Relaxed structures from a DFT study of Mn on Ga's site at the threading screw (c-type) dislocation in GaN (P63mc)

They can include metastable forms and reference structures, such as a clean host or a free molecule. Learned potentials proposed many of the starting structures, and made any amorphous part.

The defect in the dipole's cell (Ga335MnN336, charge +1, net moment 3 μB), relaxed in r2SCAN:
672
Lattice="17.5781 -19.2567 2.5678 20.6375 19.2567 -2.5087 0 0 10.3674" pbc="T T T"
N 15.384 13.299 -1.382
N 16.966 10.536 -1.334
N 23.314 10.562 -1.308
N 24.898 13.327 -1.298
N 20.14 10.552 -1.243
N 18.551 13.311 -1.187
N 21.726 13.322 -1.163
N 23.299 16.091 -0.995
Ga 13.748 8.699 -0.91
Ga 26.521 8.729 -0.9
N 20.126 16.08 -0.949
Ga 15.348 11.448 -0.792
Ga 15.34 5.951 -0.653
Ga 24.92 5.994 -0.681
Ga 16.94 8.702 -0.678
Ga 23.329 8.729 -0.671
Ga 24.927 11.475 -0.739
Ga 20.134 8.718 -0.596
Ga 18.539 11.457 -0.616
Ga 21.734 11.469 -0.599
Ga 16.945 14.201 -0.567
Ga 18.536 5.966 -0.504
Ga 21.728 5.982 -0.508
Ga 20.135 14.209 -0.46
Ga 23.327 14.22 -0.514
N 4.254 3.243 -0.255
Ga 16.946 3.215 -0.32
Ga 20.135 3.23 -0.267
Ga 23.318 3.255 -0.328
Ga 18.536 16.952 -0.239
Ga 21.716 16.963 -0.228
Ga 12.195 0.461 0.02
Ga 15.378 0.468 -0.005
Ga 18.558 0.473 0.013
Ga 21.727 0.492 0.029
Ga 24.884 0.532 0.009
N 32.823 3.204 -0.019
N 7.499 3.233 0.057
N 9.265 0.388 0.232
Ga 2.639 2.289 0.226
Ga 17.001 -2.284 0.328
Ga 5.832 2.287 0.349
Ga 23.376 -2.255 0.414
Ga 34.471 2.262 0.371
N 31.228 5.964 0.443
N 28.249 -3.154 0.534
Ga 13.821 -2.285 0.48
N 9.053 5.955 0.505
Ga 26.575 -2.191 0.647
Ga 31.258 2.249 0.62
N 29.613 3.227 0.555
N 10.619 8.71 0.703
N 29.655 8.727 0.716
Ga 24.98 -5.01 0.8
N 8.948 -3.148 0.769
N 10.74 3.217 0.808
Ga 32.87 5.018 0.82
N 7.431 -5.928 0.909
Ga 12.241 -5.025 0.901
Ga 10.633 -2.245 0.933
Ga 9.052 2.385 0.871
Ga 7.395 5.033 0.872
N 28.061 5.963 0.904
N 12.22 5.949 0.976
N 13.79 8.703 1.046
Ga 10.649 -7.772 1.128
Ga 26.566 -7.782 1.096
N 26.484 8.729 1.055
Ga 28.147 -5.003 1.216
N 31.397 -3.176 1.168
Ga 8.985 7.78 1.155
N 15.388 11.448 1.161
N 24.9 11.495 1.216
N 5.817 -3.166 1.309
Ga 29.706 5.012 1.27
N 15.368 5.924 1.304
N 24.899 5.958 1.274
N 16.961 8.691 1.275
N 23.312 8.721 1.283
N 18.553 11.465 1.338
Ga 9.063 -4.987 1.354
N 13.797 3.14 1.441
N 26.497 3.182 1.357
Ga 10.581 5.025 1.393
N 21.725 5.949 1.446
N 20.136 8.707 1.357
N 21.725 11.48 1.354
N 16.977 14.225 1.387
N 23.311 14.252 1.441
Ga 7.478 -7.772 1.486
Ga 29.737 -7.792 1.459
N 34.535 -3.178 1.523
N 18.547 5.936 1.451
Ga 12.162 7.788 1.543
Ga 28.115 7.8 1.524
N 20.14 14.236 1.493
Ga 29.759 -2.264 1.553
N 28.82 0.572 1.597
N 16.965 3.169 1.636
N 23.323 3.183 1.628
Ga 31.336 -5.051 1.698
N 7.165 -0.372 1.657
N 20.143 3.184 1.688
Ga 13.756 10.538 1.656
Ga 26.524 10.564 1.705
N 18.553 16.993 1.714
N 21.719 17.002 1.726
Ga 5.879 -5.032 1.777
N 1.036 -0.411 1.848
N 4.17 -0.391 1.8
Mn 28.162 2.225 1.787
Ga 26.528 5.057 1.805
Ga 15.344 7.784 1.845
Ga 24.93 7.813 1.84
Ga 7.399 -2.254 1.882
N 32.934 -0.392 1.866
N 36.094 -0.418 1.916
N 29.744 -0.261 1.915
Ga 13.748 5.029 1.872
Ga 16.951 10.528 1.897
Ga 23.335 10.56 1.922
Ga 15.371 13.258 1.85
Ga 24.932 13.317 1.93
N 12.247 0.291 1.975
N 15.405 0.396 1.951
N 18.571 0.422 1.969
N 21.735 0.435 1.987
N 24.903 0.419 1.988
Ga 18.542 7.794 2
Ga 21.737 7.808 2.001
Ga 20.142 10.547 1.988
Ga 18.548 13.285 2.043
Ga 12.226 2.22 2.055
Ga 16.944 5.044 2.102
Ga 23.333 5.067 2.086
Ga 21.738 13.301 2.066
N 18.616 -16.022 2.243
Ga 4.255 -2.28 2.182
Ga 32.936 -2.303 2.161
N 2.625 2.353 2.182
Ga 20.138 5.057 2.168
Ga 23.329 16.056 2.232
N 15.405 -16.031 2.293
N 17.011 -2.337 2.283
N 20.2 -2.324 2.276
Ga 8.806 0.343 2.305
Ga 15.373 2.289 2.321
Ga 24.939 2.34 2.295
N 34.452 2.337 2.332
N 5.809 2.381 2.298
Ga 20.138 16.039 2.28
N 13.833 -2.362 2.432
N 23.399 -2.316 2.378
Ga 18.551 2.304 2.405
Ga 21.735 2.322 2.412
N 17.003 -13.29 2.493
N 20.215 -13.283 2.506
N 18.61 -5.072 2.49
N 21.809 -5.063 2.549
N 13.791 -13.295 2.635
N 18.609 -10.549 2.602
N 17.009 -7.815 2.627
N 20.212 -7.807 2.621
N 15.416 -5.082 2.582
N 26.625 -2.331 2.63
Ga 2.612 0.463 2.584
Ga 5.722 0.475 2.579
N 31.241 2.38 2.607
N 23.428 -13.285 2.691
N 15.402 -10.556 2.673
N 21.816 -10.544 2.685
Ga 16.989 -0.453 2.706
Ga 20.147 -0.444 2.718
Ga 34.531 0.441 2.682
Ga 31.498 0.527 2.742
Ga 37.678 0.454 2.661
Ga 17.025 -16.973 2.793
N 13.81 -7.819 2.786
N 23.413 -7.8 2.765
N 25.006 -5.06 2.758
Ga 13.838 -0.461 2.753
Ga 23.275 -0.427 2.768
N 8.966 2.27 2.827
N 7.424 5.063 2.826
N 32.844 5.071 2.777
N 12.198 -10.542 2.893
N 25.018 -10.545 2.922
N 12.23 -5.094 2.853
N 10.677 -2.423 2.893
Ga 18.603 -3.204 2.986
Ga 21.78 -3.196 3.036
Ga 26.19 -0.554 2.965
Ga 4.207 3.214 2.971
Ga 15.42 -14.228 3.111
Ga 18.61 -14.22 3.052
Ga 21.796 -14.219 3.143
N 10.608 -7.775 3.086
N 26.604 -7.788 3.052
Ga 15.436 -3.213 3.067
Ga 10.714 -0.537 3.105
N 9.032 7.771 3.113
Ga 17.015 -11.473 3.229
Ga 20.202 -11.466 3.237
Ga 17.021 -5.965 3.204
Ga 20.2 -5.955 3.19
N 28.199 -5.033 3.175
Ga 24.96 -3.208 3.224
Ga 32.879 3.2 3.199
N 29.624 5.002 3.237
Ga 15.427 -8.724 3.334
Ga 18.61 -8.715 3.255
Ga 21.793 -8.71 3.328
Ga 23.379 -5.952 3.328
N 9.009 -4.994 3.315
Ga 7.38 3.181 3.269
Ga 13.826 -11.473 3.371
Ga 23.385 -11.467 3.405
N 7.433 -7.757 3.444
N 29.783 -7.788 3.416
Ga 13.849 -5.978 3.378
Ga 12.298 -3.244 3.36
N 10.627 4.973 3.355
Ga 24.974 -8.71 3.549
N 29.919 -2.416 3.502
N 12.203 7.756 3.501
N 28.066 7.783 3.481
Ga 12.237 -8.709 3.557
Ga 26.559 -5.95 3.632
N 31.409 -5.074 3.648
N 13.789 10.533 3.612
Ga 10.649 -11.471 3.658
Ga 10.653 -5.938 3.717
N 5.846 -4.982 3.735
N 27.888 2.156 3.742
Ga 8.979 5.926 3.729
Ga 31.28 5.929 3.668
N 26.488 10.558 3.661
Ga 28.196 -3.213 3.758
N 7.43 -2.172 3.841
Ga 29.593 3.161 3.791
N 13.794 4.988 3.83
N 26.455 5.024 3.761
N 15.375 7.767 3.8
N 24.895 7.797 3.795
N 16.965 10.537 3.85
N 15.38 13.303 3.802
Ga 9.063 -8.698 3.886
Ga 28.15 -8.713 3.882
Ga 10.571 8.699 3.931
Ga 29.7 8.712 3.942
N 20.139 10.553 3.941
N 23.314 10.56 3.876
N 24.898 13.325 3.886
Ga 9.079 -3.168 3.974
N 12.241 2.177 4
Ga 10.564 3.138 4
N 23.3 5.038 4.04
N 18.551 7.782 3.953
N 21.724 7.795 3.953
N 18.548 13.313 3.997
N 21.724 13.322 4.021
Ga 29.747 -5.966 4.053
Ga 7.479 -5.933 4.137
N 32.993 -2.267 4.112
N 4.258 -2.232 4.138
N 16.963 5.014 4.057
N 20.135 5.029 4.121
Ga 28.102 5.961 4.13
N 24.848 2.27 4.249
Ga 12.152 5.932 4.203
N 20.121 16.082 4.235
N 23.297 16.091 4.189
Ga 29.818 -0.688 4.311
N 15.379 2.247 4.275
Ga 13.748 8.698 4.274
Ga 26.522 8.724 4.284
Ga 31.398 -3.297 4.405
N 18.552 2.266 4.359
N 21.716 2.277 4.365
Ga 15.347 11.451 4.392
Ga 24.928 11.474 4.444
Ga 5.9 -3.177 4.534
N 2.652 0.503 4.536
N 5.853 0.537 4.511
Ga 15.34 5.951 4.531
Ga 24.919 5.985 4.503
Ga 16.94 8.703 4.505
Ga 23.33 8.726 4.513
N 34.517 0.483 4.637
N 37.686 0.493 4.615
Ga 26.484 3.239 4.551
Ga 20.134 8.718 4.587
Ga 18.538 11.458 4.568
Ga 21.734 11.469 4.585
Ga 16.941 14.205 4.617
N 13.773 -0.51 4.709
N 16.97 -0.492 4.66
N 20.146 -0.482 4.672
N 23.298 -0.473 4.72
N 31.36 0.411 4.675
Ga 13.738 3.2 4.664
Ga 18.535 5.966 4.68
Ga 21.727 5.982 4.675
Ga 20.133 14.211 4.724
Ga 23.326 14.22 4.67
N 17.012 -16.917 4.751
Ga 34.537 -3.236 4.751
N 26.347 -0.494 4.833
N 18.595 -3.228 4.941
Ga 7.509 -0.403 4.897
Ga 27.977 0.491 4.88
N 4.253 3.244 4.928
Ga 16.944 3.216 4.864
Ga 20.13 3.231 4.917
Ga 23.307 3.252 4.853
Ga 18.528 16.955 4.945
N 18.607 -14.173 5.007
N 15.389 -3.235 5.023
N 21.799 -3.221 4.992
Ga 4.265 -0.449 5.034
Ga 21.713 16.964 4.956
N 15.406 -14.182 5.067
N 21.804 -14.164 5.097
N 20.21 -5.964 5.145
Ga 1.07 -0.462 5.078
Ga 32.95 -0.517 5.106
Ga 36.11 -0.476 5.147
N 10.465 -0.407 5.085
N 17.006 -11.443 5.182
N 20.209 -11.436 5.191
N 18.609 -8.704 5.209
N 17.003 -5.969 5.158
N 25.007 -3.222 5.182
Ga 12.194 0.461 5.204
Ga 15.376 0.468 5.18
Ga 18.552 0.474 5.2
Ga 21.71 0.491 5.226
N 7.498 3.233 5.24
N 32.817 3.211 5.16
N 13.802 -11.448 5.326
N 15.403 -8.708 5.288
N 21.814 -8.703 5.282
N 13.794 -5.968 5.334
N 23.416 -5.963 5.284
N 12.165 -3.21 5.323
Ga 24.825 0.55 5.265
N 23.412 -11.445 5.359
N 9.265 0.388 5.416
Ga 2.639 2.29 5.41
Ga 15.426 -16.057 5.52
Ga 18.609 -16.048 5.472
N 12.196 -8.709 5.514
N 25.016 -8.713 5.505
Ga 16.999 -2.285 5.512
Ga 20.181 -2.279 5.505
Ga 5.832 2.288 5.533
N 10.602 -11.477 5.616
N 26.617 -5.951 5.59
Ga 23.364 -2.265 5.6
Ga 34.469 2.266 5.555
N 31.224 5.953 5.626
Ga 17.014 -13.302 5.722
Ga 20.197 -13.295 5.735
N 10.589 -5.94 5.676
Ga 18.604 -5.037 5.72
N 28.24 -3.164 5.709
Ga 13.82 -2.285 5.664
N 9.053 5.954 5.688
Ga 18.606 -10.546 5.832
N 9.018 -8.707 5.843
N 28.197 -8.723 5.839
Ga 15.421 -5.042 5.812
Ga 21.789 -5.032 5.779
Ga 31.258 2.272 5.809
N 29.553 3.181 5.751
Ga 13.83 -13.305 5.86
Ga 23.379 -13.301 5.917
Ga 15.421 -10.55 5.903
Ga 21.792 -10.544 5.915
Ga 17.015 -7.794 5.858
Ga 20.2 -7.79 5.851
Ga 26.54 -2.27 5.881
N 10.619 8.709 5.887
N 29.653 8.724 5.899
Ga 13.829 -7.796 6.016
Ga 23.386 -7.79 5.996
N 29.789 -5.949 6.009
Ga 24.968 -5.028 5.997
N 8.947 -3.149 5.953
N 10.74 3.216 5.992
Ga 32.873 5.021 6.009
Ga 12.233 -10.553 6.119
Ga 24.978 -10.554 6.15
N 7.43 -5.93 6.093
Ga 12.24 -5.027 6.085
Ga 10.632 -2.246 6.117
Ga 9.052 2.385 6.055
Ga 7.395 5.033 6.056
N 28.055 5.959 6.084
N 12.22 5.948 6.16
N 13.791 8.701 6.23
N 26.484 8.727 6.239
Ga 10.648 -7.776 6.312
Ga 26.565 -7.787 6.28
N 31.377 -3.166 6.343
Ga 8.985 7.78 6.339
N 15.39 11.443 6.345
Ga 28.147 -5.011 6.399
Ga 29.702 5.014 6.441
N 24.9 11.494 6.399
Ga 9.062 -4.988 6.538
N 5.816 -3.166 6.493
N 26.489 3.168 6.505
N 15.369 5.923 6.487
N 24.899 5.952 6.457
N 16.962 8.689 6.459
N 20.137 8.707 6.541
N 23.313 8.719 6.467
N 18.553 11.464 6.521
N 21.726 11.479 6.538
Ga 29.738 -7.793 6.643
N 13.798 3.139 6.625
Ga 10.582 5.025 6.577
N 18.548 5.935 6.635
N 21.726 5.948 6.629
N 16.978 14.224 6.571
N 23.311 14.251 6.624
Ga 7.478 -7.775 6.67
N 34.523 -3.171 6.708
Ga 12.162 7.787 6.727
Ga 28.114 7.799 6.708
N 20.141 14.235 6.677
Ga 29.731 -2.241 6.762
N 7.164 -0.373 6.841
N 16.968 3.167 6.821
N 23.33 3.183 6.811
Ga 13.757 10.535 6.84
Ga 31.331 -5.042 6.881
N 28.247 0.344 6.884
N 20.148 3.181 6.873
Ga 26.524 10.563 6.888
N 18.553 16.992 6.897
N 21.719 17.001 6.91
Ga 5.878 -5.033 6.961
N 1.031 -0.41 7.032
N 4.169 -0.391 6.984
Ga 28.129 2.293 6.974
Ga 26.527 5.055 6.982
Ga 15.345 7.783 7.029
Ga 24.93 7.811 7.024
Ga 15.375 13.253 7.032
Ga 7.398 -2.254 7.066
N 32.894 -0.384 7.064
N 36.078 -0.414 7.103
N 15.409 0.396 7.135
Ga 13.748 5.028 7.056
Ga 16.953 10.526 7.08
Ga 23.336 10.559 7.105
Ga 24.932 13.316 7.113
N 29.55 -0.29 7.181
N 12.248 0.291 7.159
N 18.581 0.42 7.155
N 21.765 0.429 7.18
N 24.966 0.427 7.208
Ga 12.227 2.219 7.239
Ga 18.543 7.792 7.184
Ga 21.737 7.807 7.184
Ga 20.142 10.546 7.172
Ga 18.549 13.284 7.226
Ga 21.739 13.3 7.25
Ga 32.915 -2.301 7.35
Ga 16.945 5.043 7.286
Ga 23.333 5.066 7.271
N 18.616 -16.021 7.427
Ga 4.254 -2.28 7.366
N 2.624 2.353 7.365
Ga 20.14 5.055 7.352
Ga 23.329 16.056 7.416
N 15.404 -16.029 7.478
N 17.012 -2.337 7.467
N 20.204 -2.324 7.46
Ga 8.805 0.342 7.489
Ga 15.375 2.289 7.506
Ga 24.94 2.339 7.497
N 34.448 2.341 7.514
N 5.808 2.381 7.482
Ga 20.138 16.039 7.463
N 13.833 -2.362 7.616
N 23.408 -2.315 7.557
Ga 18.555 2.303 7.59
Ga 21.743 2.317 7.596
N 17.003 -13.29 7.676
N 20.215 -13.282 7.69
N 18.611 -5.071 7.674
N 21.81 -5.059 7.733
N 13.79 -13.295 7.818
N 18.609 -10.548 7.786
N 17.009 -7.815 7.811
N 20.212 -7.805 7.805
N 15.416 -5.083 7.766
N 26.636 -2.322 7.847
Ga 2.609 0.463 7.768
Ga 5.721 0.475 7.763
Ga 37.669 0.454 7.846
N 31.234 2.426 7.785
N 23.428 -13.285 7.874
N 15.402 -10.556 7.857
N 21.817 -10.543 7.869
Ga 13.84 -0.461 7.937
Ga 16.996 -0.454 7.889
Ga 20.168 -0.444 7.902
Ga 34.505 0.444 7.872
Ga 31.39 0.55 7.861
Ga 17.025 -16.972 7.978
N 13.809 -7.821 7.969
N 23.414 -7.795 7.95
N 12.23 -5.094 8.037
N 25.008 -5.04 7.952
Ga 23.351 -0.427 7.951
Ga 26.583 -0.41 7.977
N 8.966 2.27 8.011
N 7.424 5.063 8.01
N 32.849 5.078 7.965
N 12.196 -10.546 8.076
N 25.017 -10.545 8.106
N 10.677 -2.423 8.077
Ga 18.611 -14.22 8.236
N 26.601 -7.792 8.235
Ga 18.607 -3.203 8.17
Ga 21.791 -3.189 8.218
Ga 4.207 3.214 8.155
Ga 15.42 -14.226 8.295
Ga 21.796 -14.219 8.327
N 10.607 -7.777 8.269
Ga 15.437 -3.213 8.251
Ga 10.715 -0.537 8.288
N 9.031 7.771 8.297
Ga 17.016 -11.472 8.412
Ga 20.202 -11.465 8.421
Ga 18.611 -8.714 8.439
Ga 17.022 -5.964 8.387
Ga 20.202 -5.953 8.374
N 28.198 -5.055 8.358
Ga 24.984 -3.164 8.415
Ga 32.885 3.204 8.39
N 29.634 5.051 8.397
Ga 15.427 -8.723 8.518
Ga 21.794 -8.707 8.512
Ga 23.384 -5.942 8.512
N 9.009 -4.995 8.499
Ga 12.299 -3.244 8.543
Ga 7.38 3.181 8.453
N 10.627 4.973 8.539
Ga 13.826 -11.472 8.555
Ga 23.385 -11.467 8.588
N 7.432 -7.758 8.627
N 29.784 -7.794 8.6
Ga 13.849 -5.979 8.561
Ga 12.236 -8.71 8.74
Ga 24.973 -8.711 8.733
N 29.918 -2.487 8.698
N 12.203 7.756 8.685
N 28.067 7.797 8.664
Ga 10.647 -11.473 8.841
Ga 26.553 -5.953 8.812
N 31.415 -5.085 8.831
N 13.788 10.533 8.796
N 26.488 10.563 8.844
Ga 10.653 -5.938 8.901
N 5.846 -4.982 8.919
Ga 28.182 -3.238 8.937
N 27.958 2.307 8.92
N 26.458 5.047 8.939
Ga 8.979 5.927 8.912
Ga 31.289 5.952 8.852
N 7.431 -2.173 9.025
Ga 29.66 3.242 9.004
N 13.794 4.988 9.014
N 15.375 7.767 8.984
N 24.894 7.804 8.978
Ga 9.062 -8.7 9.07
Ga 28.149 -8.714 9.065
N 18.552 7.781 9.137
N 21.724 7.796 9.137
Ga 10.571 8.7 9.114
Ga 29.702 8.72 9.127
Ga 29.75 -5.971 9.236
Ga 9.079 -3.168 9.157
N 12.241 2.177 9.184
Ga 10.564 3.138 9.184
N 16.964 5.014 9.241
N 23.302 5.042 9.224
Ga 7.479 -5.933 9.32
N 32.989 -2.273 9.296
N 4.258 -2.233 9.322
Ga 29.733 -0.69 9.27
N 20.137 5.029 9.305
Ga 28.107 5.977 9.315
N 24.88 2.298 9.447
Ga 12.152 5.932 9.387
N 15.38 2.248 9.459
N 18.555 2.267 9.543
N 21.726 2.28 9.549
Ga 31.401 -3.311 9.597
Ga 5.9 -3.178 9.717
N 2.651 0.503 9.72
N 5.853 0.537 9.695
N 16.974 -0.491 9.844
N 31.314 0.402 9.821
N 34.506 0.48 9.821
N 37.682 0.492 9.798
Ga 13.739 3.2 9.848
Ga 26.512 3.281 9.767
N 17.011 -16.917 9.934
Ga 34.536 -3.235 9.933
N 13.775 -0.51 9.893
N 20.156 -0.48 9.855
N 23.322 -0.468 9.902
N 26.468 -0.407 9.982
Ga 28.065 0.648 10.005
N 18.599 -3.226 10.125
Ga 7.51 -0.403 10.08
N 18.607 -14.173 10.19
N 15.392 -3.234 10.207
N 21.809 -3.215 10.176
Ga 4.264 -0.449 10.218
N 15.407 -14.181 10.251
N 21.804 -14.164 10.281
N 17.005 -5.968 10.341
N 20.214 -5.961 10.328
Ga 1.068 -0.462 10.261
Ga 32.91 -0.505 10.26
Ga 36.102 -0.477 10.326
N 10.465 -0.407 10.268
N 17.007 -11.442 10.366
N 20.211 -11.435 10.374
N 18.611 -8.702 10.392
N 25.031 -3.188 10.375
N 13.805 -11.444 10.51
N 23.413 -11.444 10.543
N 15.405 -8.707 10.472
N 21.817 -8.699 10.466
N 13.796 -5.965 10.517
N 23.423 -5.952 10.468
N 12.166 -3.208 10.507
Ga 15.425 -16.058 10.704
Ga 18.608 -16.048 10.655
N 12.199 -8.704 10.697
N 25.018 -8.71 10.689
Ga 20.187 -2.277 10.687
N 10.608 -11.46 10.797
N 26.622 -5.946 10.772
Ga 17.015 -13.302 10.906
Ga 20.197 -13.294 10.919
N 10.59 -5.938 10.86
Ga 18.606 -5.036 10.903
Ga 13.835 -13.301 11.046
Ga 18.608 -10.545 11.016
N 9.02 -8.701 11.026
N 28.196 -8.721 11.023
Ga 17.016 -7.793 11.041
Ga 20.202 -7.788 11.034
Ga 15.422 -5.04 10.996
Ga 21.793 -5.027 10.961
Ga 23.379 -13.3 11.101
Ga 15.424 -10.548 11.087
Ga 21.794 -10.541 11.098
Ga 13.831 -7.793 11.2
Ga 23.389 -7.784 11.178
N 29.788 -5.946 11.194
Ga 24.978 -10.552 11.334
Ga 12.238 -10.545 11.303
